Relaxed structures: amorphous C93Si7 at 3.223 g/cm³

A learned potential made each cell by melting and quenching, and DFT then relaxed it at 0 K.

A cell of the glass, at a fixed density (C93Si7), relaxed in r2SCAN+rVV10:
100
Lattice="8.7798 0 0 0 8.7798 0 0 0 8.7798" pbc="T T T"
C 8.76 3.524 0.094
C 3.889 7.319 0.21
C 3.702 2.161 0.282
C 1.536 3.489 0.267
C 0.548 0.733 0.388
Si 6.988 8.139 0.643
C 3.875 0.854 0.907
C 6.623 2.334 1.011
C 4.11 4.618 1.019
C 1.209 7.335 1.039
C 0.025 8.271 1.015
C 5.645 4.552 1.062
C 8.131 2.775 1.29
C 6.447 0.928 1.437
C 3.606 3.233 1.423
C 0.396 1.565 1.599
C 1.107 6.044 1.649
C 3.697 7.187 1.64
C 2.141 3.284 1.704
C 5.024 0.666 1.869
C 2.325 7.994 1.924
C 2.725 0.683 2.041
C 5.846 3.259 2.001
C 3.7 5.707 2.1
C 6.205 7.383 2.136
C 1.704 1.908 2.209
Si 6.624 5.625 2.155
C 4.795 7.927 2.312
C 8.702 0.359 2.416
C 7.96 3.671 2.472
C 2.28 5.607 2.498
C 4.485 2.935 2.614
C 7.309 0.678 2.742
Si 0.201 4.996 2.833
C 1.906 4.254 2.875
C 4.653 1.54 3.096
C 6.816 3.242 3.229
C 1.77 7.761 3.281
C 6.8 8.19 3.3
C 3.504 0.703 3.515
C 4.385 5.348 3.537
C 0.672 8.471 3.635
C 4.37 8.27 3.728
C 7.016 1.791 3.753
C 5.917 5.44 3.834
C 2.172 6.481 3.835
C 4.092 3.822 3.861
Si 1.586 2.26 4.065
C 2.581 3.774 4.149
C 5.661 1.345 4.232
C 7.575 7.384 4.265
C 5.713 8.649 4.27
C 6.351 4.1 4.413
C 3.56 6.163 4.53
C 2.722 1.108 4.788
C 6.554 6.488 4.835
C 4.138 7.432 4.921
C 8.721 7.889 4.879
C 7.756 1.958 5.038
Si 0.76 5.728 4.954
C 5.078 3.539 5.072
C 0.216 2.525 5.219
C 5.624 7.552 5.346
C 2.182 4.584 5.48
C 5.442 2.026 5.562
Si 7.337 5.075 5.746
C 3.374 5.435 5.819
C 2.39 0.31 6.007
C 6.83 2.033 6.065
C 3.16 1.618 6.158
C 3.406 7.958 6.203
C 4.648 4.427 6.267
C 0.129 8.046 6.409
C 0.488 3.13 6.474
C 4.559 1.42 6.679
C 1.772 3.836 6.684
C 1.17 0.138 6.848
C 3.071 6.59 6.848
C 5.606 7.776 6.791
C 2.748 2.813 6.996
C 5.921 5.041 7.057
C 4.474 8.7 7.115
C 7.179 2.369 7.343
C 7.978 7.13 7.281
C 4.027 3.64 7.368
C 5.502 6.412 7.489
C 8.447 2.888 7.559
C 8.493 5.927 7.818
C 6.636 7.467 7.751
C 4.746 2.447 7.938
Si 1.486 6.327 8.049
C 4.049 6.252 8.004
C 1.336 0.945 8.103
C 2.077 4.615 8.205
C 2.273 2.222 8.303
C 6.208 2.757 8.37
C 3.606 4.792 8.382
C 6.382 4.345 8.454
C 7.917 4.832 8.589
C 4.018 8.583 8.571

A cell of the glass, at a fixed density (C93Si7), relaxed in r2SCAN+rVV10:
100
Lattice="8.7798 0 0 0 8.7798 0 0 0 8.7798" pbc="T T T"
C 5.937 3.4 0.08
C 6.576 0.322 0.197
C 2.781 3.325 0.227
C 3.746 2.098 0.408
C 5.055 4.648 0.358
C 1.595 0.679 0.474
C 3.155 0.709 0.524
C 5.455 7.027 0.518
C 8.479 7.777 0.525
C 0.208 2.887 0.666
C 8.267 5.353 0.747
C 2.777 6.496 0.885
C 1.045 8.301 0.912
C 3.777 4.157 1.04
C 4.097 7.2 1.134
C 1.54 3.301 1.156
C 6.527 2.81 1.327
C 5.728 5.74 1.259
C 6.207 8.16 1.27
C 7.837 2.635 1.638
C 7.149 5.772 1.637
C 2.903 5.195 1.734
C 7.521 7.364 1.706
C 3.831 8.602 1.678
C 4.135 2.814 1.811
C 1.836 7.398 1.79
C 1.59 4.49 1.993
C 0.379 5.329 2.099
C 4.807 6.365 2.251
C 5.54 2.591 2.403
C 5.265 8.712 2.385
C 1.773 2.976 2.54
C 0.906 6.646 2.674
C 2.82 8.149 2.71
C 3.107 2.55 2.794
C 7.769 5.17 2.905
C 3.681 5.715 2.912
C 8.374 7.448 3.014
C 8.029 2.545 3.128
C 5.713 1.183 3.182
C 8.482 0.149 3.314
C 5.102 7.452 3.26
C 0.874 0.839 3.401
C 0.729 2.329 3.442
C 5.842 3.615 3.542
C 7.314 1.187 3.648
C 7.342 3.874 3.649
C 3.597 7.167 3.586
C 2.254 0.352 3.73
C 3.191 1.634 3.891
C 7.803 6.292 3.924
Si 4.313 4.612 4.168
Si 1.723 5.858 4.373
C 4.612 1.567 4.466
C 5.13 2.975 4.683
Si 6.249 6.993 4.675
Si 1.937 2.702 4.862
C 0.028 5.784 5.002
C 3.025 7.105 4.963
C 7.335 1.087 5.173
C 2.571 4.354 5.2
C 2.274 8.359 5.178
C 5.088 5.754 5.423
Si 7.943 4.102 5.453
C 0.901 8.03 5.707
C 0.009 7.019 5.796
C 6.64 8.566 5.781
C 7.354 2.3 5.932
C 4.375 1.105 5.983
C 5.122 3.382 6.047
Si 0.21 0.782 6.134
C 4.008 6.659 6.058
C 2.885 0.535 6.232
C 1.809 1.646 6.266
C 7.463 7.318 6.34
C 5.509 4.76 6.527
C 2.773 4.517 6.605
C 5.457 0.2 6.653
C 4.535 2.424 6.797
C 6.961 4.772 6.902
C 4.752 7.691 7.072
C 3.417 5.74 7.19
C 7.232 2.111 7.395
C 1.485 2.448 7.392
C 7.122 6.358 7.415
C 2.084 3.737 7.675
C 8.376 1.117 7.795
C 4.817 5.364 7.767
Si 3.14 8.317 7.792
C 5.955 1.161 7.917
C 0.891 4.624 7.907
C 5.606 6.714 7.872
C 7.151 3.636 7.96
C 1.013 5.972 7.955
C 2.412 6.547 8.133
C 4.955 2.274 8.226
C 0.734 1.772 8.499
C 8.483 6.452 8.511
C 7.816 0.094 8.624
C 8.46 4.077 8.669

A cell of the glass, at a fixed density (C93Si7), relaxed in r2SCAN+rVV10:
100
Lattice="8.7798 0 0 0 8.7798 0 0 0 8.7798" pbc="T T T"
C 8.403 4.943 0.01
C 0.989 2.94 0.221
Si 6.872 3.654 0.164
C 2.104 0.108 0.275
C 2.836 5.46 0.312
C 3.6 0.027 0.662
C 1.995 6.605 0.822
C 8.102 7.986 0.852
C 3.161 2.242 1.068
C 8.599 0.623 1.321
C 4.124 1.12 1.267
C 5.567 3.054 1.532
C 3.683 4.809 1.475
C 1.349 0.61 1.553
C 4.035 3.328 1.629
C 5.503 1.522 1.69
C 0.99 3.07 1.695
C 8.019 6.957 1.846
C 4.922 5.663 1.902
C 1.947 1.979 1.979
Si 8.676 5.227 1.952
C 2.057 7.114 2.084
C 6.483 0.841 2.395
C 8.468 2.749 2.536
C 1.453 4.363 2.537
C 7.934 1.308 2.556
Si 6.079 4.446 2.719
C 2.832 4.971 2.68
C 4.386 6.735 2.717
C 1.54 8.396 2.662
C 2.833 6.391 3.056
C 7.583 7.397 3.124
C 3.705 2.911 3.213
C 4.955 7.827 3.277
C 6.402 8.369 3.259
C 2.326 2.364 3.371
C 0.211 8.153 3.52
C 7.615 5.004 3.61
C 1.473 3.599 3.831
C 3.531 4.238 3.815
C 2.453 0.046 3.921
C 8.325 0.696 4
C 0.14 2.998 3.981
C 4.729 2.291 4.062
C 4.039 8.602 4.174
C 4.885 4.541 4.278
C 7.426 6.316 4.287
C 2.045 1.403 4.443
C 2.105 6.544 4.39
C 4.789 1.058 4.563
C 0.769 7.279 4.553
C 7.087 0.143 4.714
C 0.418 1.714 4.749
C 5.435 3.312 4.708
C 8.044 4.02 4.658
C 2.491 4.145 4.935
C 1.984 7.908 4.959
C 5.096 5.696 5.071
C 6.245 6.372 5.179
C 8.476 6.793 5.359
C 5.91 0.713 5.468
C 2.514 5.591 5.47
C 4.018 7.73 5.596
C 2.753 1.769 5.714
C 3.97 6.212 5.758
C 8.616 4.47 5.932
C 7.695 7.968 5.891
C 2.765 3.087 6.024
Si 6.732 3.315 5.96
C 2.672 8.109 6.227
C 5.225 8.367 6.243
C 0.359 2.094 6.272
C 6.4 7.303 6.329
C 0.106 5.827 6.466
C 6.382 1.575 6.688
C 0.305 3.463 6.747
C 2.948 0.692 6.763
C 1.73 5.824 6.757
C 8.346 8.659 7.137
C 0.576 1.064 7.235
C 4.427 0.455 7.313
C 2.266 7.125 7.283
C 5.055 1.835 7.394
C 4.579 3.135 7.526
C 3.01 3.429 7.487
C 5.726 4.145 7.456
C 7.139 0.69 7.671
C 6.657 6.534 7.685
C 5.588 5.518 7.831
C 8.173 6.174 7.838
C 2 1.064 7.89
C 2.121 4.732 7.88
Si 3.957 6.441 7.907
C 0.717 4.056 8.13
C 8.768 7.573 8.29
C 2.351 2.407 8.496
C 1.54 7.553 8.531
C 4.499 8.168 8.51
Si 8.253 1.805 8.712
Si 6.362 8.13 8.728

A cell of the glass, at a fixed density (C93Si7), relaxed in r2SCAN+rVV10:
100
Lattice="8.7798 0 0 0 8.7798 0 0 0 8.7798" pbc="T T T"
C 6.86 3.399 0.062
C 5.916 5.732 0.137
C 5.556 4.198 0.185
C 7.443 5.832 0.152
C 7.586 8.308 0.228
C 8.016 4.432 0.311
C 5.202 8.036 0.329
C 6.305 0.28 0.369
C 2.502 6.754 0.411
C 4.036 1.416 0.525
C 2.595 1.828 0.507
C 2.68 4.388 0.552
C 8.674 0.379 0.721
C 2.677 8.206 0.667
C 8.483 1.865 0.851
C 1.255 4.816 0.893
C 4.061 8.707 0.94
C 7.154 2.354 1.039
C 5.507 6.818 1.218
C 7.807 6.854 1.15
C 6.228 1.335 1.431
C 5.016 3.663 1.447
C 1.502 6.216 1.378
C 4.936 2.11 1.482
C 0.169 4.05 1.727
C 3.681 4.242 1.8
C 0.343 7.057 1.931
C 1.914 1.996 2.027
C 0.45 2.487 2.018
C 6.745 6.981 2.13
C 0.013 8.506 2.081
C 4.413 6.813 2.23
C 4.092 8.332 2.393
C 3.604 5.532 2.5
C 2.629 8.36 2.592
C 2.204 5.87 2.677
C 6.43 0.672 2.785
C 7.303 8.264 2.775
C 4.547 1.896 2.857
Si 3.116 2.933 3.035
C 1.939 0.802 3.089
C 8.68 4.631 3.113
C 0.558 0.392 3.253
C 4.928 0.517 3.299
Si 6.019 3.125 3.438
C 2.26 7.139 3.419
C 8.659 1.749 3.468
C 0.986 5.367 3.585
Si 6.26 6.013 3.64
C 4.439 6.085 3.598
C 0.784 6.876 3.602
C 7.163 1.598 3.734
C 7.406 4.518 3.919
C 7.653 8.138 4.308
C 0.304 7.984 4.402
C 3.382 6.832 4.514
C 1.974 1.357 4.725
C 4.701 0.4 4.857
C 0.554 1.943 4.91
C 2.953 2.552 4.854
C 7.241 0.693 4.971
C 6.601 7.286 4.967
C 5.296 2.884 5.071
C 4.295 1.851 5.391
C 3.62 8.145 5.359
C 7.634 4.479 5.477
C 6.031 8.7 5.496
C 2.269 0.134 5.675
Si 0.646 3.558 5.91
C 2.664 3.707 5.858
Si 2.888 5.607 5.899
C 1.012 7.965 5.869
C 8.34 1.168 5.96
Si 6.883 6.018 6.249
Si 6.044 3.651 6.376
C 1.356 6.52 6.458
C 3.818 1.781 6.857
C 3.833 8.085 6.877
C 0.111 8.748 6.857
C 6.231 8.568 6.979
C 2.921 0.506 7.082
C 8.042 2.121 7.085
C 3.385 3.183 7.207
C 4.079 5.485 7.445
C 0.516 5.94 7.382
C 5.371 6.231 7.529
C 7.677 7.996 7.514
C 6.758 2.432 7.56
C 4.632 4.094 7.569
C 7.966 6.456 7.618
C 5.098 7.707 7.602
C 1.072 3.27 7.846
C 6.02 1.026 7.857
C 4.653 1.407 7.968
C 0.753 0.612 8.183
C 0.256 2.085 8.19
C 0.54 4.617 8.32
C 2.475 3.151 8.432
C 2.162 0.546 8.475
C 3.134 5.686 8.6

A cell of the glass, at a fixed density (C93Si7), relaxed in r2SCAN+rVV10:
100
Lattice="8.7798 0 0 0 8.7798 0 0 0 8.7798" pbc="T T T"
C 0.84 6.426 0.1
C 3.35 6.479 0.096
C 0.795 3.428 0.176
C 1.227 0.313 0.258
C 4.038 0.294 0.343
C 3.325 4.871 0.336
Si 7.816 8.175 0.363
C 7.015 5.152 0.804
C 6.738 1.717 0.917
C 4.211 1.901 0.922
C 5.696 4.772 1.057
C 3.514 7.687 1.123
C 0.145 0.585 1.289
C 2.864 2.539 1.31
C 8.014 1.602 1.643
C 2.933 4.082 1.589
C 0.607 5.993 1.592
C 1.553 0.439 1.74
C 5.53 2.03 1.676
Si 1.115 4.202 1.783
C 7.822 5.951 1.922
C 7.049 7.37 2.034
Si 5.142 7.171 2.063
C 2.372 7.97 2.185
C 2.024 1.817 2.388
C 5.107 5.17 2.368
C 1.606 6.677 2.611
C 8.24 2.39 2.743
C 3.657 4.676 2.808
C 5.717 2.318 2.985
C 0.884 2.767 3.059
C 7.51 5.303 3.249
C 2.666 5.717 3.314
C 6.157 5.106 3.394
C 7.379 7.986 3.357
C 7.081 2.509 3.526
C 4.446 8.016 3.515
C 3.026 8.354 3.537
Si 3.027 1.367 3.941
C 4.588 2.449 3.919
C 0.972 7.133 3.93
C 8.69 8.114 3.888
C 3.758 3.795 4.08
C 6.541 8.474 4.392
C 5.153 8.523 4.524
C 1.137 2.981 4.609
C 8.183 5.112 4.614
C 1.934 5.233 4.601
C 2.254 7.573 4.612
C 5.884 4.915 4.727
C 2.955 6.296 4.661
C 7.388 2.853 4.818
C 0.63 5.909 4.928
C 2.357 3.903 4.991
C 8.673 0.024 5.081
C 8.601 3.58 5.148
C 4.754 4.15 5.182
C 1.71 1.739 5.297
C 5.145 2.705 5.361
C 7.33 0.057 5.537
C 6.872 5.472 5.606
C 4.456 0.382 5.662
C 1.096 0.45 5.747
C 3.86 6.166 5.754
C 6.52 2.666 5.928
C 2.09 8.161 5.983
C 4.527 1.659 6.09
Si 7.443 7.155 6.249
C 4.168 4.832 6.304
C 0.353 6.441 6.441
C 2.915 4.099 6.647
C 3.485 8.448 6.57
C 8.604 3.496 6.667
C 4.032 7.095 6.675
C 1.162 1.429 6.799
Si 7.083 1.21 6.858
C 8.666 2.053 7.084
C 7.065 3.586 7.072
C 6.561 4.933 7.08
C 1.413 7.309 7.057
C 3.963 1.862 7.33
C 5.066 5.109 7.474
C 3.111 2.97 7.647
C 0.733 4.34 7.744
C 2.197 4.882 7.688
C 3.32 0.609 7.827
C 0.021 5.624 7.844
C 4.555 6.52 7.903
C 2.119 6.331 8.026
C 6.939 7.051 8.007
C 1.902 1.171 8.096
C 7.336 5.625 8.16
C 5.602 7.398 8.32
C 0.713 7.884 8.349
C 4.42 2.814 8.44
C 6.572 0.717 8.594
Si 7.869 2.837 8.644
C 2.074 2.526 8.705
C 4.744 4.316 8.711
C 5.386 8.672 8.694
